Relaxed surfaces of AlTaO4 (I41/a)

Miller indices refer to the conventional cell with roughly a = 4.7 Å, c = 10.2 Å. A slab's termination, or an adsorbate's site, needn't be the most stable one. Unless it was free, the lattice is the bulk crystal's, which may come from another functional.

A (001) slab (6 Al, 24 O and 6 Ta atoms), relaxed in r2SCAN:
36
Lattice="4.7634 0 0 0 4.7634 0 0 0 29.1664" pbc="T T F"
O 3.69 2.427 7.253
O 1.073 4.718 7.253
Al 2.382 3.573 7.884
Ta 0 1.191 8.2
O 3.298 0.025 8.804
O 1.465 2.356 8.804
O 0.898 0.183 9.942
O 3.866 2.199 9.942
Al 2.382 1.191 10.319
Ta 0 3.573 10.927
O 1.535 2.453 11.48
O 3.229 4.692 11.48
O 3.903 2.556 12.568
O 0.86 4.589 12.568
Al 0 1.191 13.308
Ta 2.382 3.573 13.308
O 3.431 0.308 14.089
O 1.333 2.073 14.089
O 3.431 2.69 15.077
O 1.333 4.455 15.077
Ta 2.382 1.191 15.859
Al 0 3.573 15.858
O 3.903 0.175 16.599
O 0.86 2.207 16.599
O 1.535 0.071 17.687
O 3.229 2.311 17.687
Ta 0 1.191 18.239
Al 2.382 3.573 18.848
O 0.898 2.565 19.224
O 3.866 4.58 19.224
O 3.298 2.407 20.362
O 1.465 4.738 20.362
Ta 0 3.573 20.966
Al 2.382 1.191 21.283
O 3.69 0.045 21.913
O 1.073 2.337 21.913
